Relaxed structures from a DFT study of interstitial F next to interstitial O in Si (Fd-3m)

They can include metastable forms and reference structures, such as a clean host or a free molecule. Learned potentials proposed many of the starting structures, and made any amorphous part.

A periodic cell (FOSi256, charge -1), relaxed in DD-r2SCAN (8.5% exact exchange):
258
Lattice="-10.8755 10.8755 10.8755 10.8755 -10.8755 10.8755 10.8755 10.8755 -10.8755" pbc="T T T"
Si 9.516 9.514 -9.513
Si 10.876 8.155 -8.154
Si 8.157 10.874 -8.154
Si 14.949 6.798 -6.798
Si 5.437 5.439 -5.435
Si 8.149 8.158 -5.444
Si 13.594 8.155 -5.435
Si 5.439 10.877 -5.438
Si 6.797 6.798 -4.078
Si 12.231 6.791 -4.082
Si 4.08 9.519 -4.077
Si 9.507 9.514 -4.089
Si 6.8 12.235 -4.077
Si 4.08 4.137 -4.016
Si 13.595 5.399 -2.756
Si 10.873 2.72 -2.717
Si 8.155 5.436 -2.718
Si 2.717 5.477 -2.677
Si 5.439 8.161 -2.716
Si 10.864 8.158 -2.735
Si 2.72 10.879 -2.718
Si 8.16 10.877 -2.718
Si 5.438 13.602 -2.727
Si 14.947 1.357 -1.358
Si 6.796 4.074 -1.36
Si 12.232 4.081 -1.358
Si 17.684 4.051 -1.37
Si 14.985 6.714 -1.415
Si 9.515 6.799 -1.364
Si 1.361 9.522 -1.358
Si 6.8 9.519 -1.36
Si 12.235 9.476 -1.365
Si 4.08 12.242 -1.364
Si 1.36 14.956 -1.361
Si 20.387 1.352 -1.344
Si 1.366 4.083 -1.344
Si 4.082 6.823 -1.333
Si 13.602 8.021 -0.091
Si 10.874 0.001 -0.002
Si 16.297 0.001 0.015
Si 2.725 2.714 0.004
Si 8.154 2.717 0.001
Si 13.593 2.721 -0.001
Si 19.037 2.708 0.009
Si 0.011 5.433 0.009
Si 5.439 5.437 0.003
Si 10.869 5.443 0.008
Si 16.342 5.403 -0.012
Si 2.717 8.172 0.015
Si 8.157 8.157 0
Si 5.439 10.881 -0.004
Si 2.718 13.595 -0.002
Si 0.002 16.315 0.001
Si 0.004 21.744 0.004
Si 14.942 -1.362 1.362
Si 1.374 1.345 1.361
Si 6.795 1.358 1.359
Si 12.234 1.361 1.357
Si 17.669 1.357 1.368
Si -1.328 4.046 1.362
Si 4.08 4.078 1.363
Si 9.512 4.077 1.357
Si 14.958 4.076 1.357
Si 1.361 6.801 1.368
Si 6.799 6.796 1.359
Si 12.241 6.788 1.367
Si -1.358 9.512 1.357
Si 4.08 9.527 1.362
Si 9.509 9.523 1.359
Si 1.358 12.235 1.357
Si 6.798 12.238 1.358
Si -1.359 14.957 1.357
Si 4.077 14.955 1.356
Si 1.36 17.674 1.359
Si 5.435 -2.717 2.719
Si 2.727 -0.008 2.723
Si 8.157 0.001 2.717
Si 13.594 0.003 2.718
Si 0.021 2.697 2.721
Si 5.439 2.718 2.722
Si 10.878 2.723 2.716
Si 16.313 2.721 2.724
Si -2.673 5.391 2.718
Si 2.72 5.437 2.722
Si 8.159 5.441 2.721
Si 13.605 5.438 2.723
Si -0.003 8.156 2.724
Si 5.438 8.16 2.714
Si 10.881 8.182 2.722
Si -2.72 10.865 2.723
Si 2.715 10.875 2.718
Si 8.153 10.88 2.724
Si -0.005 13.591 2.716
Si 5.435 13.595 2.715
Si -2.723 16.31 2.721
Si 2.717 16.312 2.717
Si 9.51 -4.069 4.075
Si 14.954 -4.078 4.079
Si 1.359 -1.361 4.082
Si 6.795 -1.355 4.077
Si 12.242 -1.36 4.07
Si 17.666 -1.361 4.074
Si -1.358 1.358 4.081
Si 4.079 1.36 4.082
Si 9.521 1.362 4.072
Si 14.953 1.361 4.081
Si -4.079 4.084 4.081
Si 1.36 4.076 4.081
Si 6.799 4.081 4.078
Si 12.241 4.08 4.076
Si -1.365 6.797 4.081
Si 4.079 6.803 4.074
Si 9.525 6.805 4.074
Si 1.357 9.516 4.081
Si 6.796 9.515 4.079
Si -1.362 12.229 4.076
Si 4.078 12.227 4.07
Si 9.49 12.255 4.092
Si 1.356 14.949 4.072
Si 6.788 14.96 4.075
Si -1.363 17.67 4.078
Si 12.09 9.548 4.224
Si 10.865 -5.418 5.447
Si 8.157 -2.714 5.433
Si 13.6 -2.715 5.436
Si 0 0.001 5.442
Si 5.439 0 5.44
Si 10.891 0.004 5.421
Si -2.72 2.721 5.439
Si 2.717 2.718 5.442
Si 8.161 2.72 5.434
Si 13.595 2.722 5.44
Si -0.003 5.439 5.439
Si 5.436 5.444 5.431
Si 10.881 5.442 5.435
Si -2.747 8.173 5.413
Si 2.716 8.155 5.438
Si 8.155 8.156 5.441
Si -0.004 10.875 5.44
Si 5.434 10.87 5.436
Si -2.723 13.588 5.435
Si 2.714 13.578 5.421
Si 8.136 13.604 5.447
Si -0.002 16.308 5.434
Si 5.432 16.312 5.433
Si 10.768 10.911 5.541
Si 9.513 -6.795 6.8
Si 6.802 -4.083 6.788
Si 12.242 -4.069 6.8
Si 4.08 -1.361 6.8
Si 9.542 -1.358 6.771
Si 1.369 1.349 6.806
Si 6.803 1.363 6.793
Si 12.236 1.362 6.798
Si -1.356 4.074 6.802
Si 4.08 4.087 6.787
Si 9.519 4.083 6.794
Si 14.959 4.091 6.785
Si -4.084 6.802 6.784
Si 1.359 6.794 6.798
Si 6.795 6.796 6.797
Si 12.25 6.803 6.784
Si -1.372 9.511 6.785
Si 4.075 9.514 6.798
Si -4.085 12.22 6.784
Si 1.356 12.233 6.798
Si 6.787 12.228 6.8
Si 4.076 14.927 6.771
Si -1.364 14.951 6.794
Si 9.456 9.513 6.86
Si 5.448 -2.73 8.146
Si 8.194 -0.002 8.119
Si 5.436 2.73 8.14
Si -2.723 5.441 8.148
Si -5.443 8.161 8.146
Si -0.008 8.156 8.149
Si 10.862 -8.144 8.184
Si 8.158 -5.44 8.157
Si 10.886 -2.713 8.151
Si 2.727 -0.009 8.17
Si 0.006 2.713 8.163
Si 10.874 2.721 8.158
Si 2.716 5.433 8.157
Si 8.158 5.439 8.158
Si 13.594 5.439 8.153
Si 5.433 8.155 8.159
Si 10.879 8.154 8.155
Si -2.721 10.875 8.153
Si 2.715 10.873 8.157
Si 8.117 10.877 8.198
Si -5.436 13.59 8.155
Si 5.432 13.583 8.151
Si 9.542 -4.091 9.505
Si 6.88 -1.391 9.46
Si -1.351 1.349 9.526
Si 4.118 1.359 9.51
Si 9.512 1.362 9.517
Si -4.076 4.08 9.513
Si 1.369 4.069 9.526
Si 6.795 4.079 9.511
Si -6.796 6.799 9.51
Si -1.361 6.794 9.513
Si 4.075 6.794 9.516
Si 9.52 6.798 9.515
Si -9.515 9.514 9.516
Si -4.08 9.515 9.51
Si 1.352 9.513 9.511
Si 6.771 9.512 9.542
Si -6.795 12.233 9.516
Si -1.363 12.233 9.514
Si 5.573 -0.008 10.785
Si 8.191 -2.749 10.864
Si 0.01 -0.008 10.887
Si 10.873 0.001 10.875
Si -2.715 2.72 10.874
Si 2.727 2.708 10.887
Si 8.151 2.725 10.883
Si -5.438 5.439 10.871
Si -0.002 5.434 10.874
Si 5.437 5.437 10.876
Si -8.154 8.155 10.874
Si -2.721 8.157 10.871
Si 2.712 8.155 10.872
Si 8.157 8.155 10.878
Si -5.437 10.873 10.874
F 2.922 -0.204 11.312
Si 4.119 -1.4 11.974
Si 6.876 -4.158 12.214
Si 6.805 1.352 12.242
Si -1.379 4.097 12.24
Si 4.071 4.085 12.235
Si -4.087 6.805 12.232
Si 1.355 6.796 12.233
Si 6.797 6.795 12.234
Si -6.795 9.514 12.234
Si -1.362 9.517 12.231
Si 1.337 1.382 12.277
Si 5.489 -2.771 13.435
O 3.622 -0.905 13.464
Si -0.031 2.749 13.607
Si 5.412 2.713 13.598
Si 2.714 5.441 13.599
Si -2.733 5.451 13.593
Si -0.001 8.158 13.59
Si 5.434 8.155 13.59
Si 2.514 0.204 13.943
Si 4.107 -4.033 14.889
Si 6.751 -1.389 14.889
Si 6.789 4.069 14.949
Si 1.339 4.104 14.967
Si 4.046 1.504 15.099
Si 5.421 -5.41 16.289
Si 2.717 -2.704 16.289
Si 5.422 0.001 16.289
Si 2.683 2.825 16.417
Si 4.07 -1.352 17.662
Si 1.339 1.38 17.708
Si 2.716 0.003 19.033

A periodic cell (FOSi256, charge +1), relaxed in r2SCAN:
258
Lattice="-10.8885 10.8885 10.8885 10.8885 -10.8885 10.8885 10.8885 10.8885 -10.8885" pbc="T T T"
Si 10.885 10.887 -10.884
Si 9.523 9.524 -9.525
Si 10.884 8.164 -8.165
Si 8.165 10.887 -8.165
Si 9.524 6.802 -6.804
Si 14.963 6.808 -6.81
Si 6.805 9.526 -6.805
Si 12.244 9.529 -6.807
Si 10.887 5.444 -5.446
Si 8.165 8.165 -5.444
Si 13.605 8.165 -5.449
Si 5.444 10.886 -5.445
Si 10.885 10.888 -5.446
Si 4.077 4.109 -4.066
Si 9.531 4.085 -4.08
Si 6.806 6.802 -4.085
Si 12.247 6.805 -4.087
Si 4.087 9.527 -4.08
Si 9.526 9.528 -4.084
Si 6.8 12.252 -4.088
Si 13.605 5.4 -2.77
Si 5.442 2.728 -2.717
Si 10.891 2.719 -2.721
Si 8.168 5.445 -2.721
Si 2.72 5.46 -2.707
Si 5.448 8.164 -2.721
Si 10.888 8.169 -2.721
Si 2.722 10.886 -2.723
Si 8.155 10.887 -2.73
Si 5.431 13.609 -2.732
Si 2.724 16.299 -2.686
Si 4.085 1.367 -1.355
Si 20.413 1.357 -1.356
Si 1.365 4.085 -1.356
Si 6.806 4.088 -1.358
Si 12.253 4.079 -1.364
Si 17.703 4.071 -1.368
Si 15.002 6.726 -1.447
Si 4.087 6.813 -1.352
Si 9.532 6.807 -1.359
Si 1.362 9.527 -1.362
Si 6.81 9.526 -1.357
Si 4.08 12.247 -1.363
Si 9.508 12.264 -1.377
Si 6.78 14.981 -1.379
Si 1.354 20.414 -1.355
Si 9.549 1.364 -1.339
Si 1.357 14.95 -1.339
Si 4.076 17.688 -1.348
Si 13.639 8.053 -0.111
Si 5.442 0.006 0.005
Si 10.903 0 0.012
Si 16.33 0 0.002
Si 2.723 2.725 0.005
Si 8.167 2.724 0.001
Si 13.612 2.72 -0.002
Si 19.057 2.717 0.002
Si 0.005 5.441 0.002
Si 5.448 5.449 0.004
Si 10.892 5.443 -0.001
Si 16.342 5.426 -0.011
Si 2.721 8.168 0.002
Si 8.176 8.167 0.007
Si 0.002 10.886 -0.002
Si 5.44 10.885 -0.005
Si 10.864 10.866 -0.027
Si 2.721 13.595 0.012
Si 8.131 13.625 -0.018
Si -0.003 16.331 0.001
Si 5.434 16.334 0.008
Si 2.715 19.056 0.005
Si 12.277 6.795 1.348
Si 9.53 -1.355 1.365
Si 14.974 -1.361 1.36
Si 4.058 -1.337 1.36
Si 1.352 1.369 1.361
Si 6.806 1.366 1.363
Si 12.259 1.362 1.368
Si 17.694 1.358 1.362
Si -1.359 4.08 1.359
Si 4.086 4.087 1.363
Si 9.529 4.085 1.36
Si 14.978 4.076 1.357
Si 1.363 6.804 1.362
Si 6.811 6.808 1.366
Si -1.355 9.521 1.357
Si 4.083 9.524 1.36
Si 9.527 9.535 1.384
Si 1.359 12.24 1.368
Si 6.794 12.253 1.353
Si 4.076 14.968 1.365
Si 1.355 17.693 1.363
Si 5.406 -2.685 2.725
Si 10.892 -2.715 2.721
Si 16.333 -2.722 2.722
Si 2.707 0.015 2.725
Si 8.167 0.005 2.721
Si 13.622 0.001 2.721
Si -0.003 2.725 2.724
Si 5.445 2.726 2.723
Si 10.888 2.722 2.72
Si 16.336 2.719 2.722
Si -2.715 5.436 2.72
Si 2.723 5.445 2.723
Si 8.171 5.445 2.724
Si 13.616 5.431 2.722
Si 0.002 8.163 2.722
Si 5.444 8.166 2.722
Si 10.915 8.16 2.714
Si -2.71 10.883 2.722
Si 2.721 10.877 2.721
Si 8.15 10.897 2.722
Si -0.001 13.611 2.72
Si 5.437 13.607 2.721
Si -2.724 16.327 2.724
Si 2.716 16.332 2.721
Si 9.525 -4.07 4.078
Si 14.973 -4.08 4.085
Si 6.802 -1.353 4.079
Si 12.264 -1.36 4.075
Si -1.363 1.361 4.082
Si 4.081 1.366 4.082
Si 9.529 1.363 4.082
Si 14.975 1.361 4.084
Si -4.081 4.081 4.081
Si 1.361 4.084 4.082
Si 6.808 4.086 4.084
Si 12.248 4.078 4.083
Si -1.36 6.803 4.081
Si 4.084 6.805 4.084
Si 9.539 6.805 4.081
Si 14.973 6.794 4.082
Si -4.072 9.526 4.082
Si 1.361 9.523 4.084
Si 6.802 9.525 4.085
Si 4.082 12.234 4.075
Si -1.357 12.251 4.083
Si -4.083 14.959 4.081
Si 1.359 14.97 4.082
Si 6.792 14.974 4.078
Si 12.189 9.385 4.284
Si 10.882 -5.434 5.448
Si 8.17 -2.714 5.435
Si 13.615 -2.72 5.446
Si 5.444 0.005 5.44
Si 10.906 0.003 5.426
Si -2.723 2.721 5.443
Si 2.722 2.725 5.442
Si 8.166 2.723 5.443
Si 13.609 2.719 5.441
Si -5.441 5.44 5.445
Si 0.001 5.444 5.443
Si 5.445 5.445 5.444
Si 10.891 5.437 5.449
Si -2.719 8.162 5.445
Si 2.724 8.166 5.443
Si 8.17 8.167 5.44
Si 0.002 10.889 5.441
Si 5.442 10.884 5.446
Si -2.715 13.608 5.449
Si 2.719 13.592 5.426
Si 8.155 13.616 5.448
Si 5.435 16.328 5.435
Si 13.642 8.079 5.547
Si -5.358 10.857 5.547
Si 10.853 10.914 5.481
Si 6.817 -4.095 6.78
Si 12.252 -4.078 6.807
Si 4.089 -1.368 6.792
Si 9.555 -1.361 6.776
Si 1.361 1.361 6.799
Si 6.805 1.363 6.801
Si 12.252 1.36 6.804
Si -1.365 4.086 6.801
Si 4.082 4.084 6.805
Si 9.525 4.079 6.808
Si 14.964 4.082 6.8
Si -4.085 6.806 6.805
Si 1.357 6.81 6.801
Si 6.808 6.804 6.804
Si -1.361 9.535 6.8
Si 4.083 9.523 6.808
Si 9.501 9.533 6.823
Si 1.362 12.247 6.804
Si 6.799 12.246 6.807
Si 4.082 14.943 6.776
Si 12.241 6.752 6.863
Si -6.792 9.514 6.851
Si -4.03 12.257 6.863
Si 5.46 -2.739 8.132
Si 2.727 -0.005 8.148
Si 8.209 0.005 8.119
Si 10.882 -8.161 8.178
Si 8.168 -5.447 8.162
Si 10.891 -2.719 8.163
Si -0.002 2.723 8.156
Si 5.441 2.722 8.168
Si 10.891 2.719 8.167
Si -2.725 5.446 8.163
Si 8.165 5.442 8.168
Si 2.723 5.455 8.158
Si -5.431 8.153 8.195
Si 0.001 8.179 8.156
Si 5.446 8.161 8.168
Si 10.882 8.168 8.171
Si -8.166 10.888 8.183
Si -2.689 10.886 8.202
Si 2.724 10.888 8.165
Si 8.15 10.89 8.182
Si 5.441 13.607 8.163
Si 6.884 -1.392 9.442
Si 9.539 -4.093 9.52
Si 1.389 -1.37 9.518
Si 4.092 1.333 9.518
Si 9.531 1.357 9.524
Si 1.346 4.102 9.511
Si 6.803 4.078 9.53
Si -1.371 6.829 9.509
Si 4.084 6.8 9.532
Si 9.521 6.804 9.53
Si -4.078 9.534 9.541
Si 1.363 9.53 9.526
Si 6.797 9.523 9.536
Si 4.083 12.248 9.526
Si 5.556 -0.029 10.778
Si 8.184 -2.732 10.878
Si 2.744 2.746 10.861
Si 8.167 2.718 10.887
Si 5.443 5.434 10.895
Si -0.015 5.479 10.871
Si -2.724 8.176 10.896
Si 2.725 8.17 10.884
Si 8.161 8.162 10.893
Si 4.257 -1.535 11.983
Si 1.007 1.714 12.028
Si 6.822 -4.101 12.236
Si 6.815 1.333 12.237
Si 9.525 4.081 12.249
Si -1.521 4.242 12.191
Si 1.357 6.816 12.242
Si -4.14 6.862 12.245
Si 4.075 4.083 12.272
Si 6.802 6.799 12.255
O 3.188 -0.466 12.664
Si 5.464 -2.742 13.604
F 1.639 1.083 13.612
Si 5.45 2.695 13.603
Si -0.227 2.948 13.581
Si -2.812 5.533 13.623
Si 2.713 5.46 13.611
Si 2.785 -0.063 14.167
Si -1.382 1.386 14.95
Si 1.336 4.103 14.95
Si 4.225 1.421 15.172
Si 5.443 5.44 16.328
Si 2.696 2.757 16.369
Si 1.357 1.364 17.717
Si -1.36 4.082 17.692

A periodic cell (FOSi256, charge -1), relaxed in r2SCAN:
258
Lattice="-10.8885 10.8885 10.8885 10.8885 -10.8885 10.8885 10.8885 10.8885 -10.8885" pbc="T T T"
Si 9.527 9.525 -9.524
Si 10.888 8.164 -8.164
Si 8.166 10.887 -8.163
Si 14.967 6.807 -6.807
Si 8.159 8.168 -5.451
Si 5.444 5.446 -5.441
Si 13.61 8.164 -5.442
Si 5.445 10.89 -5.444
Si 6.806 6.807 -4.083
Si 12.245 6.799 -4.088
Si 4.085 9.53 -4.082
Si 9.518 9.525 -4.094
Si 6.808 12.249 -4.082
Si 4.085 4.142 -4.02
Si 13.612 5.406 -2.76
Si 10.886 2.724 -2.721
Si 8.165 5.442 -2.721
Si 2.72 5.484 -2.681
Si 5.445 8.17 -2.72
Si 10.877 8.168 -2.738
Si 2.724 10.892 -2.722
Si 8.17 10.89 -2.722
Si 5.444 13.618 -2.73
Si 4.085 1.359 -1.362
Si 14.965 1.359 -1.359
Si 6.804 4.079 -1.362
Si 12.246 4.086 -1.36
Si 17.706 4.056 -1.372
Si 15.003 6.722 -1.417
Si 9.527 6.807 -1.366
Si 1.363 9.533 -1.359
Si 6.808 9.53 -1.361
Si 12.249 9.487 -1.367
Si 4.085 12.256 -1.366
Si 1.362 14.974 -1.363
Si 20.411 1.354 -1.346
Si 1.368 4.088 -1.346
Si 4.086 6.831 -1.335
Si 13.618 8.03 -0.091
Si 10.887 0.001 -0.002
Si 16.317 0.001 0.015
Si 2.729 2.718 0.004
Si 8.164 2.72 0.001
Si 13.609 2.724 -0.001
Si 19.059 2.711 0.009
Si 0.011 5.439 0.009
Si 5.445 5.444 0.003
Si 10.882 5.449 0.008
Si 16.362 5.409 -0.012
Si 2.72 8.182 0.015
Si 8.166 8.167 0
Si 5.445 10.894 -0.004
Si 2.721 13.612 -0.002
Si 0.002 16.335 0.001
Si 0.004 21.77 0.004
Si 14.96 -1.364 1.364
Si 1.375 1.346 1.362
Si 6.803 1.359 1.361
Si 12.249 1.362 1.359
Si 17.69 1.359 1.369
Si -1.329 4.051 1.364
Si 4.085 4.083 1.364
Si 9.523 4.082 1.359
Si 14.976 4.081 1.358
Si 1.362 6.809 1.369
Si 6.807 6.805 1.361
Si 12.256 6.797 1.368
Si -1.36 9.523 1.358
Si 4.085 9.538 1.364
Si 9.52 9.534 1.361
Si 1.359 12.25 1.359
Si 6.806 12.253 1.359
Si -1.361 14.975 1.359
Si 4.082 14.973 1.357
Si 1.362 17.695 1.361
Si 5.441 -2.72 2.723
Si 2.73 -0.008 2.726
Si 8.167 0.001 2.72
Si 13.61 0.003 2.721
Si 0.021 2.7 2.724
Si 5.446 2.722 2.725
Si 10.891 2.727 2.719
Si 16.332 2.724 2.727
Si -2.676 5.397 2.722
Si 2.723 5.444 2.725
Si 8.169 5.448 2.725
Si 13.621 5.445 2.726
Si -0.002 8.166 2.727
Si 5.445 8.169 2.718
Si 10.894 8.192 2.725
Si -2.723 10.877 2.726
Si 2.719 10.888 2.721
Si 8.162 10.893 2.727
Si -0.005 13.607 2.719
Si 5.442 13.611 2.718
Si -2.726 16.329 2.725
Si 2.721 16.331 2.72
Si 9.521 -4.074 4.08
Si 14.972 -4.082 4.084
Si 1.36 -1.362 4.087
Si 6.803 -1.357 4.082
Si 12.256 -1.361 4.075
Si 17.687 -1.362 4.079
Si -1.36 1.36 4.086
Si 4.084 1.361 4.087
Si 9.532 1.364 4.077
Si 14.971 1.363 4.086
Si -4.084 4.089 4.086
Si 1.362 4.081 4.086
Si 6.808 4.086 4.083
Si 12.255 4.085 4.081
Si -1.367 6.805 4.086
Si 4.084 6.811 4.079
Si 9.536 6.813 4.078
Si 1.359 9.528 4.086
Si 6.804 9.526 4.084
Si -1.363 12.243 4.081
Si 4.083 12.242 4.075
Si 9.501 12.269 4.097
Si 1.357 14.967 4.077
Si 6.796 14.978 4.08
Si -1.364 17.691 4.083
Si 12.104 9.559 4.229
Si 8.167 -2.717 5.439
Si 13.616 -2.719 5.442
Si 0 0.001 5.448
Si 5.446 0 5.447
Si 10.904 0.004 5.428
Si -2.723 2.725 5.446
Si 2.721 2.721 5.448
Si 8.171 2.723 5.44
Si 13.611 2.725 5.447
Si -0.003 5.445 5.446
Si 10.894 5.448 5.442
Si 5.442 5.451 5.438
Si -2.75 8.183 5.42
Si 2.72 8.165 5.444
Si 8.164 8.166 5.447
Si -0.004 10.888 5.447
Si 5.44 10.883 5.442
Si -2.727 13.604 5.442
Si 2.718 13.594 5.428
Si -0.002 16.327 5.44
Si 5.439 16.332 5.439
Si 10.878 -5.424 5.453
Si 10.781 10.924 5.548
Si 8.146 13.621 5.453
Si 9.524 -6.803 6.808
Si 6.81 -4.088 6.796
Si 12.256 -4.074 6.808
Si 4.085 -1.363 6.807
Si 9.553 -1.359 6.779
Si 1.371 1.351 6.814
Si 6.811 1.365 6.801
Si 12.251 1.364 6.806
Si -1.357 4.079 6.81
Si 4.085 4.092 6.795
Si 9.53 4.087 6.802
Si 14.976 4.095 6.794
Si -4.088 6.81 6.792
Si 1.361 6.802 6.806
Si 6.803 6.804 6.805
Si 12.264 6.811 6.793
Si -1.374 9.522 6.794
Si 4.079 9.525 6.806
Si -4.089 12.234 6.793
Si 1.358 12.248 6.806
Si 6.795 12.242 6.808
Si 4.081 14.945 6.779
Si -1.366 14.969 6.802
Si 9.468 9.525 6.868
Si 8.204 -0.002 8.129
Si 5.442 2.733 8.15
Si 10.875 -8.153 8.194
Si 8.168 -5.446 8.166
Si 5.455 -2.733 8.156
Si 10.899 -2.717 8.16
Si 2.73 -0.009 8.179
Si 0.006 2.716 8.173
Si 10.886 2.724 8.168
Si -2.726 5.448 8.158
Si 2.72 5.44 8.167
Si 8.168 5.445 8.168
Si 13.61 5.445 8.163
Si -5.449 8.171 8.156
Si -0.008 8.166 8.159
Si 5.44 8.165 8.169
Si 10.892 8.164 8.165
Si -8.17 10.891 8.167
Si -2.724 10.888 8.163
Si 2.718 10.886 8.167
Si 8.126 10.89 8.208
Si -5.442 13.607 8.165
Si 5.438 13.599 8.16
Si 9.554 -4.096 9.516
Si 6.888 -1.393 9.472
Si -1.353 1.351 9.537
Si 4.123 1.361 9.522
Si 9.524 1.364 9.529
Si -4.081 4.084 9.524
Si 1.371 4.074 9.537
Si 6.803 4.083 9.523
Si -6.804 6.807 9.522
Si -1.363 6.802 9.524
Si 4.08 6.802 9.527
Si 9.531 6.806 9.527
Si -9.526 9.525 9.527
Si -4.085 9.526 9.522
Si 1.354 9.525 9.523
Si -1.364 12.248 9.525
Si 6.779 9.524 9.554
Si 5.58 -0.008 10.797
Si 8.201 -2.752 10.877
Si 0.01 -0.008 10.899
Si 10.886 0.001 10.888
Si -2.719 2.723 10.887
Si 2.73 2.712 10.899
Si 8.161 2.728 10.896
Si -5.445 5.446 10.884
Si -0.002 5.44 10.887
Si 5.443 5.444 10.888
Si -8.164 8.165 10.887
Si -2.724 8.166 10.884
Si 2.716 8.165 10.885
Si 8.166 8.165 10.891
Si -5.443 10.886 10.887
F 2.925 -0.203 11.324
Si 4.127 -1.406 11.99
Si 6.885 -4.163 12.228
Si 4.076 4.09 12.249
Si -4.091 6.813 12.247
Si 1.357 6.804 12.248
Si 6.805 6.803 12.249
Si -6.803 9.525 12.249
Si -1.363 9.528 12.246
Si 1.338 1.383 12.292
Si 6.813 1.354 12.257
Si -1.381 4.102 12.255
Si 5.498 -2.776 13.454
O 3.629 -0.908 13.482
Si 5.418 2.716 13.614
Si -0.031 2.753 13.623
Si 2.717 5.448 13.616
Si -2.736 5.458 13.61
Si -0.001 8.168 13.607
Si 5.441 8.165 13.606
Si 2.516 0.205 13.961
Si 4.112 -4.038 14.908
Si 6.76 -1.391 14.908
Si 1.341 4.109 14.985
Si 6.797 4.074 14.967
Si 4.051 1.506 15.117
Si 5.427 -5.417 16.309
Si 2.72 -2.707 16.309
Si 5.428 0.001 16.309
Si 2.686 2.829 16.436
Si 4.075 -1.354 17.683
Si 1.34 1.381 17.729
